Relaxed crystal structures

Gd3Al5O12 (Ia-3d), relaxed in BEEF-vdW:
{"group": "Ia-3d", "cell": {"a": 12.246}, "sites": [["Gd", "24c", 0.125, 0, 0.25], ["Al", "16a", 0, 0, 0], ["Al", "24d", 0.375, 0, 0.25], ["O", "96h", 0.0315, 0.0485, 0.6485]]}
